Relaxed structures from a DFT study of interstitial H in a stack of amorphous HfO2 between TiN(001) electrodes with 5.2 more O per nm²

They can include metastable forms and reference structures, such as a clean host or a free molecule. Learned potentials proposed many of the starting structures, and made any amorphous part.

A periodic cell (HHf53N65O118Ti65), relaxed in r2SCAN:
302
Lattice="10.79 0 0 0 10.79 0 0.7237 -0.3621 28.615" pbc="T T T"
Ti 10.07 3.131 0.039
N 2.085 10.21 0.03
Ti 4.325 10.666 0.018
N 3.879 1.91 0.13
N 9.666 5.208 0.091
N 2.991 6.067 0.119
N 7.19 6.88 0.124
Ti 2.474 8.158 0.057
N 8.841 9.368 0.115
N 6.329 0.253 0.202
N 10.455 1.091 0.229
N 7.973 2.724 0.225
N 1.347 3.54 0.198
N 5.529 4.401 0.178
N 0.505 7.706 0.165
N 4.747 8.573 0.172
Ti 6.375 0.269 2.23
N 8.408 0.654 2.217
Ti 10.443 1.034 2.238
N 1.767 1.484 2.188
Ti 3.888 1.91 2.225
N 5.926 2.316 2.218
Ti 7.963 2.718 2.232
N 10.064 3.148 2.203
N 3.437 3.979 2.177
Ti 5.522 4.377 2.226
N 7.591 4.809 2.197
Ti 9.653 5.239 2.247
N 0.936 5.637 2.195
Ti 3.003 6.051 2.224
N 5.099 6.477 2.188
Ti 7.201 6.888 2.234
N 9.237 7.299 2.194
Ti 0.473 7.743 2.221
N 2.588 8.144 2.167
Ti 4.706 8.559 2.204
N 6.77 8.965 2.191
Ti 8.853 9.38 2.215
N 0.096 9.793 2.247
Ti 2.116 10.217 2.209
N 4.252 10.623 2.175
Ti 1.367 3.542 2.253
Ti 1.768 1.484 4.318
N 3.847 1.903 4.335
Ti 10.066 3.14 4.322
N 1.357 3.563 4.349
Ti 3.438 3.97 4.31
N 5.508 4.387 4.331
Ti 7.586 4.801 4.337
N 9.657 5.226 4.331
Ti 0.936 5.638 4.321
N 3.016 6.052 4.315
Ti 5.092 6.471 4.334
N 7.17 6.887 4.316
N 0.522 7.72 4.336
Ti 2.605 8.142 4.316
N 4.675 8.551 4.319
Ti 6.747 8.97 4.335
N 8.824 9.38 4.34
N 2.182 10.21 4.32
Ti 4.254 10.626 4.297
N 6.336 0.246 4.353
Ti 8.409 0.661 4.368
N 10.481 1.075 4.355
Ti 5.926 2.309 4.356
N 7.994 2.729 4.351
Ti 9.242 7.309 4.356
Ti 10.891 9.803 4.377
Ti 1.368 3.551 6.442
Ti 5.509 4.344 6.429
Ti 9.674 5.203 6.435
Ti 2.997 6.021 6.41
N 5.092 6.461 6.443
Ti 7.184 6.893 6.408
Ti 0.524 7.728 6.444
Ti 4.677 8.584 6.418
Ti 2.214 10.24 6.444
N 4.261 10.625 6.442
Ti 6.307 0.248 6.48
N 8.407 0.663 6.5
Ti 10.497 1.1 6.463
N 1.773 1.498 6.48
Ti 3.838 1.899 6.469
N 5.921 2.306 6.492
Ti 8.006 2.714 6.464
N 10.077 3.149 6.467
N 3.436 3.968 6.462
N 7.586 4.804 6.47
N 0.941 5.638 6.469
N 9.245 7.313 6.489
N 2.602 8.136 6.464
N 6.739 8.966 6.489
Ti 8.792 9.405 6.457
N 10.903 9.803 6.503
N 10.523 1.094 8.527
N 3.822 1.913 8.506
N 7.988 2.74 8.51
N 5.547 4.355 8.504
N 9.639 5.237 8.475
N 3.003 6.019 8.452
Ti 5.107 6.423 8.54
N 7.177 6.883 8.454
N 0.542 7.751 8.538
N 4.65 8.54 8.514
N 2.208 10.229 8.502
N 6.32 0.236 8.577
N 1.38 3.567 8.556
Ti 2.65 8.128 8.636
N 8.791 9.384 8.551
Ti 7.628 4.822 8.695
Ti 0.956 5.623 8.735
Ti 9.2 7.348 8.668
Ti 10.939 9.837 8.678
Ti 8.416 0.656 8.84
Ti 5.936 2.307 8.819
Ti 6.668 8.924 8.8
Ti 1.762 1.52 8.868
Ti 10.065 3.152 8.886
Ti 3.423 3.97 8.878
Ti 4.228 -0.094 9.024
O 5.074 6.141 10.355
O 0.678 5.787 10.496
O 2.659 7.961 10.497
O 0.275 9.794 10.527
O 8.614 0.833 10.56
O 5.706 2.426 10.59
O 9.962 3.41 10.585
O 3.694 3.847 10.649
O 7.644 4.913 10.571
O 9.336 7.368 10.558
O 6.42 8.549 10.591
O 4.142 0.217 10.713
O 1.832 1.471 10.72
Hf 0.653 7.84 11.312
Hf 5.794 4.4 11.351
Hf 9.627 5.229 11.622
Hf 4.374 7.568 11.639
Hf 7.957 8.441 11.947
Hf 3.735 2.015 12.001
Hf 0.976 0.187 12.116
O 7.388 10.392 12.411
Hf 8.422 1.367 12.498
O 7.269 2.954 12.53
O 5.492 6.091 12.729
O 10.905 6.537 12.717
O 9.773 8.894 12.677
O 1.617 9.111 12.65
O 8.316 6.491 12.822
O 2.974 6.786 12.865
O 10.414 1.351 12.987
O 4.829 3.635 13.02
O 4.53 9.002 12.974
O 2.386 3.437 13.063
O 2.533 0.837 13.183
O 9.991 4.124 13.168
O 4.977 1.133 13.527
O 6.979 8.293 13.732
Hf 3.369 5.125 13.934
Hf 6.095 10.141 14.026
Hf 0.666 3.308 14.184
Hf 9.765 7.452 14.16
Hf 2.829 8.601 14.28
Hf 6.28 2.814 14.428
O 7.513 1.112 14.455
Hf 6.636 6.322 14.451
O 7.407 4.485 14.677
O 1.609 4.953 14.988
O 0.817 7.823 14.96
Hf 3.317 0.94 15.225
O 4.939 5.178 15.213
O 4.38 9.836 15.253
O 1.872 10.118 15.262
O 3.239 7.006 15.515
O 9.253 8.905 15.481
O 1.704 2.108 15.611
O 8.538 6.496 15.556
O 4.825 2.295 15.831
O 10.135 3.35 15.845
O 10.079 0.703 15.877
O 6.838 9.953 15.992
O 6.161 7.331 16.199
Hf 10.976 9.606 16.294
O 7.383 2.746 16.433
Hf 8.639 4.554 16.413
Hf 8.168 0.762 16.545
Hf 1.381 6.528 16.54
Hf 7.904 8.212 17.038
O 10.522 5.529 17.139
Hf 4.609 6.201 17.135
O 3.525 0.38 17.204
Hf 11.142 2.043 17.181
Hf 5.091 9.787 17.302
H 4.106 4.128 17.507
O 0.586 8.069 17.529
O 6.272 4.921 17.641
Hf 5.627 2.923 17.678
O 8.999 9.906 17.737
O 0.771 0.092 17.858
O 6.421 0.829 17.882
O 4.173 8.153 17.862
O 2.664 5.963 17.953
O 9.351 1.673 18.164
O 8.284 6.701 18.293
O 8.584 4.316 18.393
O 6.581 8.9 18.495
O 1.761 2.217 18.643
Hf 2.643 0.41 19.041
Hf 10.035 5.878 19.066
O 4.575 2.053 19.255
O 10.757 3.916 19.441
O 4.976 6.295 19.378
O 4.564 10.235 19.427
Hf 10.073 10.511 19.413
O 6.822 3.001 19.606
Hf 6.976 5.447 19.57
Hf 6.259 0.673 19.925
Hf 8.913 2.867 19.874
O 9.683 8.414 19.889
Hf 2.925 6.112 20.016
O 1.31 9.907 19.976
O 0.923 6.552 20.065
Hf 5.284 8.306 20.139
O 2.962 4.114 20.177
O 8.293 0.712 20.337
O 10.595 1.516 20.501
Hf 1.312 2.949 20.631
O 7.168 7.281 20.56
O 8.759 5.103 20.651
O 3.116 8.016 20.769
O 2.686 1.32 20.875
Hf 4.496 3.054 21.029
Hf 0.768 8.34 21.084
O 6.417 9.744 21.212
O 5.697 4.635 21.385
Hf 8.481 8.484 21.588
O 10.155 9.93 21.59
O 5.572 1.451 21.734
O 8.912 2.903 21.986
O 0.603 4.304 22.052
O 5.255 7.41 22.134
O 2.993 5.929 22.164
O 9.898 7.203 22.19
Hf 9.573 0.978 22.357
O 3.905 9.999 22.437
O 3.04 2.989 22.572
Hf 9.459 5.004 22.655
Hf 2.739 0.816 22.873
O 8.122 10.312 22.945
O 0.707 1.422 23.008
Hf 3.51 7.863 23.035
O 1.435 8.401 23.016
Hf 5.845 -0.144 23.085
Hf 5.902 5.638 23.146
O 7.764 6.002 23.206
Hf 2.024 4.731 23.458
O 4.245 1.158 24.214
O 10.894 5.746 24.192
O 6.428 3.781 24.265
O 6.841 1.133 24.393
O 9.307 3.884 24.421
O 3.941 4.514 24.414
O 6.541 9.219 24.447
O 9.443 1.178 24.533
O 1.858 -0.033 24.576
O 2.406 6.613 24.621
O 4.963 6.806 24.569
O 9.647 8.86 24.624
Hf 11.22 7.732 24.692
O 3.984 9.055 24.702
O 1.222 3.367 24.867
Hf 4.875 2.832 25.092
Hf 8.278 10.179 25.106
Hf 11.398 1.473 25.196
Hf 7.922 2.63 25.229
Hf 10.499 4.617 25.943
Hf 5.564 8.275 25.929
Hf 3.661 5.783 26.053
Hf 2.935 9.928 26.1
O 1.209 8.828 26.353
O 6.229 2.517 26.568
O 10.158 6.662 26.575
O 8.074 0.985 26.746
O 8.477 4.215 26.736
O 7.491 8.81 26.724
O 10.234 -0.196 26.751
O 2.256 1.057 26.75
O 10.627 2.672 26.805
O 4.027 3.779 26.767
O 1.689 5.245 26.766
O 5.678 6.253 26.798
O 3.579 7.796 26.83
O 4.93 10.147 26.793
Ti 11.339 9.552 28.024
Ti 9.121 0.392 28.218
Ti 6.717 1.907 28.226
Ti 9.998 6.875 28.359
Ti 8.28 4.431 28.513
Ti 7.523 8.61 28.538
Ti 2.442 1.149 28.575
Ti 4.176 3.577 28.593
Ti 1.671 5.238 28.591
Ti 5.871 6.116 28.584

A periodic cell (HHf53N65O118Ti65), relaxed in r2SCAN:
302
Lattice="10.79 0 0 0 10.79 0 0.7237 -0.3621 28.615" pbc="T T T"
Ti 3.452 3.95 0.013
N 2.087 10.224 0.019
Ti 4.328 10.682 0.031
N 3.879 1.92 0.129
Ti 10.073 3.137 0.07
N 9.666 5.219 0.077
N 2.992 6.083 0.101
N 7.194 6.891 0.127
Ti 2.481 8.17 0.068
N 8.844 9.382 0.121
N 6.334 0.27 0.199
N 10.459 1.098 0.228
N 7.975 2.731 0.222
N 1.348 3.553 0.195
N 5.533 4.41 0.18
N 0.506 7.725 0.166
N 4.75 8.583 0.162
Ti 6.378 0.28 2.236
N 8.41 0.664 2.22
Ti 10.444 1.044 2.245
N 1.768 1.495 2.182
Ti 3.891 1.918 2.228
N 5.928 2.325 2.209
Ti 7.965 2.725 2.235
N 10.065 3.157 2.199
N 3.439 3.991 2.175
Ti 5.527 4.387 2.229
N 7.594 4.819 2.193
Ti 9.653 5.249 2.247
N 0.937 5.648 2.189
Ti 3.005 6.067 2.222
N 5.101 6.488 2.184
Ti 7.2 6.897 2.236
N 9.239 7.31 2.188
Ti 0.479 7.755 2.221
N 2.59 8.155 2.164
Ti 4.707 8.572 2.205
N 6.772 8.977 2.189
Ti 8.854 9.394 2.222
N 0.098 9.804 2.241
Ti 2.118 10.225 2.209
N 4.254 10.634 2.171
Ti 1.367 3.554 2.254
Ti 1.771 1.494 4.317
N 3.849 1.912 4.336
Ti 10.067 3.15 4.317
N 1.358 3.574 4.348
Ti 3.438 3.98 4.304
N 5.51 4.396 4.331
Ti 7.588 4.811 4.337
N 9.658 5.236 4.332
Ti 0.936 5.649 4.319
N 3.016 6.062 4.312
Ti 5.093 6.479 4.337
N 7.171 6.896 4.316
N 0.523 7.73 4.335
Ti 2.605 8.152 4.313
N 4.677 8.561 4.315
Ti 6.748 8.979 4.336
N 8.824 9.39 4.34
N 2.183 10.22 4.318
Ti 4.257 10.637 4.293
N 6.337 0.256 4.354
Ti 8.41 0.67 4.371
N 10.482 1.084 4.355
Ti 5.927 2.319 4.358
N 7.995 2.738 4.352
Ti 9.243 7.318 4.358
Ti 10.89 9.812 4.381
Ti 1.367 3.563 6.436
Ti 5.512 4.35 6.426
Ti 9.672 5.207 6.434
Ti 2.997 6.029 6.406
N 5.093 6.469 6.441
Ti 7.183 6.902 6.407
Ti 0.525 7.737 6.443
Ti 4.676 8.594 6.414
Ti 2.215 10.248 6.439
N 4.262 10.634 6.443
Ti 6.309 0.259 6.475
N 8.407 0.671 6.507
Ti 10.494 1.11 6.458
N 1.774 1.508 6.486
Ti 3.844 1.906 6.463
N 5.923 2.314 6.499
Ti 8.006 2.72 6.462
N 10.078 3.158 6.469
N 3.437 3.976 6.465
N 7.587 4.812 6.475
N 0.939 5.648 6.469
N 9.244 7.322 6.492
N 2.601 8.145 6.464
N 6.738 8.974 6.497
Ti 8.791 9.416 6.456
N 10.903 9.813 6.505
N 3 6.027 8.446
N 10.524 1.106 8.527
N 3.83 1.917 8.505
N 7.987 2.745 8.515
N 5.549 4.361 8.522
N 9.638 5.243 8.48
Ti 5.107 6.428 8.511
N 7.173 6.888 8.458
N 0.542 7.761 8.549
N 4.646 8.552 8.517
N 2.211 10.236 8.499
N 6.32 0.241 8.582
N 1.38 3.576 8.551
Ti 9.193 7.358 8.639
Ti 2.649 8.142 8.609
N 8.79 9.39 8.556
Ti 7.628 4.825 8.675
Ti 0.959 5.631 8.716
Ti 10.936 9.848 8.656
Ti 8.417 0.66 8.823
Ti 1.769 1.529 8.824
Ti 5.939 2.31 8.812
Ti 3.418 3.978 8.849
Ti 6.66 8.929 8.783
Ti 10.069 3.156 8.88
Ti 4.233 -0.091 9.007
O 5.043 6.152 10.357
O 0.681 5.8 10.491
O 2.659 7.979 10.5
O 0.272 9.811 10.531
O 8.634 0.823 10.56
O 5.706 2.428 10.614
O 9.976 3.418 10.589
O 3.694 3.85 10.64
O 7.632 4.908 10.581
O 9.325 7.367 10.566
O 6.378 8.53 10.607
O 4.163 0.207 10.717
O 1.877 1.487 10.712
Hf 5.762 4.432 11.293
Hf 0.652 7.855 11.268
Hf 9.632 5.246 11.564
Hf 4.382 7.616 11.584
Hf 3.768 2.006 11.911
Hf 7.941 8.409 11.923
Hf 1.011 0.207 12.078
O 7.354 10.364 12.396
Hf 8.457 1.296 12.484
O 7.327 2.872 12.586
O 5.471 6.081 12.736
O 10.906 6.577 12.699
O 9.722 8.917 12.702
O 1.599 9.126 12.653
O 8.303 6.472 12.825
O 2.999 6.82 12.879
O 10.466 1.388 12.983
O 2.404 3.466 12.988
O 4.866 3.623 13.014
O 4.534 9.013 12.985
O 2.571 0.849 13.167
O 10.018 4.192 13.164
O 4.991 1.127 13.591
O 6.991 8.267 13.75
Hf 3.406 5.12 13.87
Hf 6.105 10.105 14.021
Hf 0.701 3.302 14.065
Hf 9.756 7.448 14.129
Hf 2.83 8.604 14.248
Hf 6.303 2.75 14.394
Hf 6.636 6.299 14.43
O 7.53 1.034 14.478
O 7.372 4.46 14.73
O 1.648 4.943 14.958
O 0.807 7.794 14.979
Hf 3.341 0.93 15.182
O 4.889 5.247 15.246
O 4.397 9.838 15.267
O 1.886 10.119 15.262
O 9.273 8.868 15.526
O 1.729 2.115 15.552
O 8.566 6.457 15.563
O 3.212 7.076 15.562
O 10.108 0.633 15.836
O 10.157 3.303 15.766
O 4.782 2.379 15.879
O 6.849 9.898 16.015
O 6.199 7.309 16.215
Hf 11.026 9.528 16.3
O 7.412 2.679 16.427
Hf 8.712 4.51 16.363
Hf 8.193 0.683 16.522
Hf 1.395 6.459 16.529
Hf 11.109 1.963 17.029
Hf 4.573 6.379 17.1
Hf 7.914 8.183 17.065
O 3.55 0.397 17.209
O 10.524 5.466 17.194
Hf 5.101 9.798 17.301
O 0.669 8.023 17.544
Hf 5.724 2.741 17.674
O 9.021 9.877 17.748
O 5.817 4.746 17.839
O 4.067 8.221 17.808
O 0.815 0.101 17.863
O 6.454 0.753 17.899
O 2.744 5.745 17.886
O 9.36 1.667 18.103
O 8.467 4.276 18.342
O 8.212 6.646 18.314
O 1.82 2.281 18.515
O 6.54 8.859 18.51
H 2.4 3.06 18.556
Hf 2.692 0.351 19.059
Hf 9.988 5.82 19.119
O 4.497 2.073 19.183
O 4.923 6.412 19.401
Hf 10.114 10.458 19.408
O 4.554 10.238 19.454
O 6.843 2.785 19.621
O 10.726 3.904 19.562
Hf 6.89 5.463 19.604
Hf 8.916 2.82 19.843
O 9.683 8.385 19.874
Hf 6.315 0.644 19.978
Hf 2.915 6.061 20.035
O 0.926 6.517 20.013
O 1.345 9.859 19.963
O 2.835 4.035 20.137
Hf 5.247 8.323 20.229
O 8.341 0.624 20.331
O 10.621 1.466 20.421
O 8.659 5.04 20.643
O 7.139 7.271 20.585
O 2.681 1.329 20.844
O 3.055 7.981 20.785
Hf 1.211 2.9 20.907
Hf 4.424 3.011 21.005
Hf 0.789 8.292 21.092
O 5.636 4.607 21.325
O 6.43 9.735 21.252
Hf 8.488 8.473 21.59
O 10.2 9.883 21.591
O 5.515 1.422 21.713
O 8.967 2.849 21.947
O 0.576 4.359 22.136
O 3.012 5.868 22.144
O 9.853 7.117 22.118
O 5.216 7.394 22.144
Hf 9.586 0.929 22.351
O 3.892 9.974 22.401
O 2.983 2.995 22.538
Hf 9.408 5.013 22.686
Hf 2.756 0.79 22.874
O 0.747 1.493 22.853
O 8.147 10.286 22.937
O 1.407 8.335 23.029
Hf 5.84 -0.169 23.144
Hf 3.485 7.856 23.077
Hf 5.824 5.585 23.166
O 7.69 5.96 23.202
Hf 2.012 4.779 23.536
O 4.261 1.163 24.193
O 10.873 5.762 24.227
O 6.412 3.749 24.26
O 6.877 1.104 24.383
O 9.299 3.878 24.421
O 3.951 4.512 24.409
O 6.562 9.2 24.446
O 1.839 -0.01 24.54
O 9.497 1.158 24.496
O 2.42 6.615 24.625
O 4.956 6.809 24.57
O 9.65 8.831 24.592
O 4.003 9.088 24.683
Hf 11.216 7.727 24.803
O 1.229 3.361 24.852
Hf 4.871 2.83 25.137
Hf 8.305 10.168 25.127
Hf 11.413 1.492 25.246
Hf 7.933 2.616 25.254
Hf 10.48 4.632 25.986
Hf 5.575 8.281 25.96
Hf 3.682 5.788 26.101
Hf 2.945 9.945 26.11
O 1.233 8.847 26.366
O 6.243 2.508 26.572
O 10.167 6.69 26.58
O 10.253 -0.197 26.742
O 8.106 0.979 26.715
O 2.261 1.063 26.733
O 8.476 4.22 26.731
O 7.5 8.825 26.72
O 10.633 2.678 26.802
O 4.035 3.792 26.772
O 1.687 5.254 26.754
O 5.688 6.263 26.795
O 3.587 7.812 26.817
O 4.932 10.155 26.784
Ti 11.354 9.567 28.068
Ti 9.131 0.398 28.217
Ti 6.714 1.918 28.267
Ti 9.997 6.896 28.394
Ti 8.28 4.439 28.528
Ti 2.448 1.163 28.596
Ti 1.669 5.247 28.601
Ti 5.882 6.131 28.6
Ti 7.525 8.63 28.558

A periodic cell (HHf53N65O118Ti65), relaxed in r2SCAN:
302
Lattice="10.79 0 0 0 10.79 0 0.7237 -0.3621 28.615" pbc="T T T"
Ti 3.456 3.949 0.012
N 2.088 10.221 0.023
Ti 4.336 10.683 0.04
N 3.884 1.92 0.133
Ti 10.075 3.137 0.07
N 9.673 5.22 0.085
N 2.997 6.079 0.109
N 7.199 6.89 0.13
Ti 2.482 8.165 0.074
N 8.848 9.377 0.126
N 6.34 0.269 0.203
N 10.457 1.096 0.231
N 7.979 2.733 0.224
N 1.352 3.551 0.198
N 5.538 4.412 0.187
N 0.509 7.721 0.169
N 4.756 8.582 0.167
Ti 6.382 0.278 2.24
N 8.413 0.66 2.223
Ti 10.444 1.041 2.248
N 1.771 1.492 2.187
Ti 3.894 1.917 2.233
N 5.931 2.323 2.214
Ti 7.968 2.723 2.239
N 10.068 3.154 2.202
N 3.442 3.988 2.179
Ti 5.53 4.385 2.234
N 7.597 4.816 2.197
N 0.94 5.645 2.194
Ti 3.008 6.062 2.226
N 5.104 6.485 2.19
Ti 7.205 6.894 2.241
N 9.242 7.306 2.194
Ti 0.48 7.75 2.226
N 2.593 8.151 2.169
Ti 4.71 8.568 2.208
N 6.775 8.973 2.194
Ti 8.858 9.388 2.227
N 0.1 9.8 2.246
Ti 2.119 10.221 2.214
N 4.257 10.631 2.176
Ti 1.37 3.551 2.258
Ti 9.657 5.246 2.251
Ti 1.773 1.488 4.32
N 3.851 1.907 4.34
Ti 10.069 3.145 4.321
Ti 3.441 3.974 4.309
N 5.512 4.391 4.336
Ti 7.591 4.806 4.342
N 9.66 5.23 4.336
Ti 0.938 5.643 4.324
N 3.019 6.057 4.317
Ti 5.095 6.474 4.342
N 7.174 6.891 4.32
N 0.525 7.724 4.338
Ti 2.608 8.146 4.318
N 4.679 8.556 4.319
Ti 6.75 8.974 4.34
N 8.826 9.384 4.344
N 2.185 10.215 4.321
Ti 4.259 10.631 4.297
N 6.339 0.25 4.357
Ti 8.412 0.664 4.375
N 10.484 1.078 4.359
Ti 5.929 2.314 4.363
N 7.997 2.733 4.355
N 1.36 3.568 4.352
Ti 9.245 7.312 4.363
Ti 10.892 9.807 4.386
Ti 1.368 3.555 6.439
Ti 5.513 4.343 6.43
Ti 9.673 5.199 6.438
Ti 2.999 6.023 6.41
N 5.094 6.462 6.445
Ti 7.184 6.894 6.411
Ti 0.526 7.728 6.446
Ti 4.677 8.587 6.418
Ti 2.216 10.24 6.442
N 4.263 10.627 6.446
Ti 6.311 0.251 6.478
N 8.409 0.663 6.511
Ti 10.495 1.102 6.461
N 1.775 1.5 6.489
Ti 3.845 1.898 6.466
N 5.924 2.306 6.503
Ti 8.007 2.712 6.465
N 10.079 3.15 6.473
N 3.438 3.969 6.47
N 7.588 4.804 6.479
N 0.941 5.639 6.474
N 9.245 7.314 6.496
N 2.602 8.137 6.467
N 6.739 8.966 6.5
Ti 8.792 9.408 6.46
N 10.905 9.804 6.509
N 10.524 1.096 8.531
N 3.828 1.907 8.508
N 7.989 2.735 8.519
N 5.549 4.352 8.527
N 9.639 5.233 8.485
N 3.001 6.019 8.451
Ti 5.109 6.42 8.515
N 7.174 6.879 8.461
N 4.647 8.543 8.52
N 2.211 10.227 8.501
N 6.322 0.232 8.585
N 1.38 3.567 8.554
Ti 9.194 7.348 8.642
N 0.542 7.75 8.551
Ti 2.649 8.133 8.612
N 8.791 9.38 8.56
Ti 7.628 4.814 8.677
Ti 0.959 5.622 8.717
Ti 10.936 9.836 8.656
Ti 8.418 0.651 8.827
Ti 1.769 1.517 8.826
Ti 5.938 2.298 8.811
Ti 3.416 3.97 8.85
Ti 6.662 8.921 8.787
Ti 10.07 3.146 8.881
Ti 4.232 -0.104 9.008
O 5.049 6.144 10.362
O 0.68 5.786 10.495
O 2.654 7.973 10.503
O 0.276 9.789 10.534
O 8.639 0.807 10.566
O 5.695 2.413 10.611
O 9.978 3.401 10.594
O 3.689 3.839 10.64
O 7.633 4.894 10.583
O 9.325 7.348 10.57
O 6.383 8.525 10.608
O 4.158 0.19 10.718
O 1.872 1.469 10.717
Hf 5.759 4.414 11.289
Hf 0.648 7.833 11.274
Hf 9.63 5.227 11.561
Hf 4.368 7.594 11.592
Hf 3.76 1.991 11.909
Hf 7.94 8.398 11.925
Hf 1.007 0.18 12.078
O 7.358 10.353 12.408
Hf 8.453 1.288 12.486
O 7.314 2.856 12.566
O 5.464 6.06 12.744
O 10.906 6.553 12.71
O 9.726 8.892 12.699
O 1.593 9.099 12.67
O 8.299 6.454 12.824
O 2.984 6.786 12.863
O 10.473 1.38 12.986
O 2.401 3.437 12.994
O 4.858 3.606 13.008
O 4.527 8.986 12.997
O 2.567 0.811 13.167
O 10.006 4.177 13.169
O 4.99 1.107 13.577
O 6.989 8.248 13.752
Hf 3.4 5.102 13.882
Hf 0.673 3.231 14.043
Hf 6.097 10.088 14.019
Hf 9.742 7.413 14.126
Hf 2.817 8.584 14.261
Hf 6.292 2.748 14.384
Hf 6.643 6.263 14.425
O 7.532 1.042 14.483
O 7.396 4.43 14.703
O 1.62 4.89 14.961
O 0.795 7.758 15.021
Hf 3.35 0.907 15.167
O 4.906 5.194 15.249
O 4.382 9.832 15.263
O 1.866 10.059 15.311
O 1.748 2.082 15.523
O 3.198 6.982 15.501
O 9.228 8.851 15.496
O 8.589 6.409 15.571
O 10.162 3.182 15.744
O 10.1 0.526 15.844
O 4.784 2.36 15.859
O 6.824 9.92 16.019
O 6.186 7.29 16.184
Hf 8.751 4.436 16.338
Hf 10.97 9.439 16.329
O 7.402 2.689 16.441
Hf 8.194 0.705 16.526
Hf 1.376 6.346 16.48
Hf 11.193 1.842 17.023
Hf 7.866 8.219 17.015
Hf 4.559 6.383 17.088
O 3.532 0.44 17.206
O 10.571 5.303 17.193
Hf 5.062 9.814 17.317
O 11.106 7.767 17.571
Hf 5.688 2.759 17.661
O 3.99 8.237 17.69
O 0.797 -0.049 17.847
O 8.98 9.879 17.774
O 6.463 0.788 17.902
O 5.79 4.759 17.864
O 2.718 5.786 17.892
O 9.408 1.702 18.105
O 8.459 4.342 18.322
O 8.177 6.729 18.299
O 6.485 8.851 18.487
O 1.631 2.207 18.634
H 0.597 3.859 18.747
Hf 2.636 0.436 19.035
Hf 10.012 6.149 18.989
O 4.537 2.076 19.211
O 4.931 6.478 19.383
O 4.55 10.252 19.443
Hf 10.078 10.494 19.432
O 10.834 4.065 19.516
O 6.857 2.85 19.623
Hf 6.925 5.497 19.589
Hf 8.893 2.887 19.825
O 9.707 8.34 19.893
Hf 6.292 0.674 19.97
Hf 2.933 6.092 20.044
O 0.962 6.593 20.041
O 1.321 9.931 20.013
O 2.895 4.079 20.17
O 8.326 0.698 20.313
Hf 5.258 8.366 20.268
O 10.58 1.544 20.458
O 8.779 5.128 20.58
O 7.165 7.301 20.595
O 3.088 8.024 20.803
O 2.745 1.307 20.876
Hf 1.328 2.849 20.887
Hf 4.473 3.06 21.002
Hf 0.817 8.344 21.125
O 6.462 9.777 21.241
O 5.689 4.658 21.324
O 10.136 9.918 21.562
O 5.555 1.469 21.725
Hf 8.503 8.452 21.65
O 8.931 2.922 21.929
O 0.605 4.325 22.097
O 3.023 5.908 22.155
O 9.935 7.173 22.178
O 5.252 7.424 22.163
Hf 9.579 0.996 22.348
O 3.957 9.987 22.429
O 2.994 3.001 22.527
Hf 9.465 5.033 22.648
O 0.763 1.474 22.849
Hf 2.792 0.784 22.898
O 8.146 10.329 22.957
Hf 5.892 -0.118 23.135
Hf 3.512 7.867 23.097
O 1.446 8.404 23.056
Hf 5.89 5.625 23.166
O 7.751 6.04 23.155
Hf 2.03 4.776 23.514
O 4.285 1.19 24.203
O 10.91 5.762 24.207
O 6.448 3.816 24.276
O 6.886 1.175 24.384
O 9.312 3.912 24.404
O 3.954 4.513 24.408
O 9.508 1.193 24.502
O 6.558 9.248 24.468
O 1.863 0.003 24.559
O 2.432 6.621 24.626
O 4.981 6.816 24.573
O 9.649 8.845 24.591
O 3.99 9.079 24.715
O 1.239 3.365 24.845
Hf 11.223 7.737 24.782
Hf 4.912 2.854 25.133
Hf 8.32 10.192 25.143
Hf 0.64 1.503 25.247
Hf 7.965 2.652 25.268
Hf 10.501 4.642 25.973
Hf 5.578 8.293 25.969
Hf 3.686 5.788 26.097
Hf 2.944 9.943 26.135
O 1.227 8.845 26.364
O 6.269 2.539 26.582
O 10.178 6.69 26.571
O 10.241 -0.201 26.744
O 8.108 0.985 26.72
O 2.254 1.065 26.748
O 8.498 4.239 26.733
O 7.509 8.826 26.726
O 10.636 2.687 26.798
O 4.048 3.791 26.771
O 1.697 5.252 26.758
O 5.692 6.265 26.8
O 3.591 7.806 26.83
O 4.935 10.16 26.796
Ti 11.349 9.566 28.067
Ti 9.129 0.398 28.227
Ti 6.719 1.924 28.271
Ti 10.005 6.892 28.387
Ti 8.288 4.443 28.533
Ti 2.449 1.162 28.605
Ti 1.675 5.244 28.605
Ti 5.885 6.128 28.602
Ti 7.531 8.626 28.561
